Relaxed structures from a DFT study of the gas-phase ligand exchange HfCl4 + BH3 → HfHCl3 + BH2Cl

They can include metastable forms and fragments. Learned potentials proposed many of the starting structures.

An intermediate (1 B, 4 Cl, 3 H and 1 Hf atoms, singlet), relaxed in ωB97X-D3(BJ):
9
pbc="F F F"
Hf 0.55 -0.408 0.728
Cl -1.873 0.396 0.571
Cl 2.547 -0.637 -0.443
Cl 0.024 -2.565 1.398
Cl 1.099 0.917 2.55
B -0.788 0.576 -1.015
H -1.348 1.054 -1.946
H 0.18 1.251 -0.622
H -0.391 -0.584 -1.221
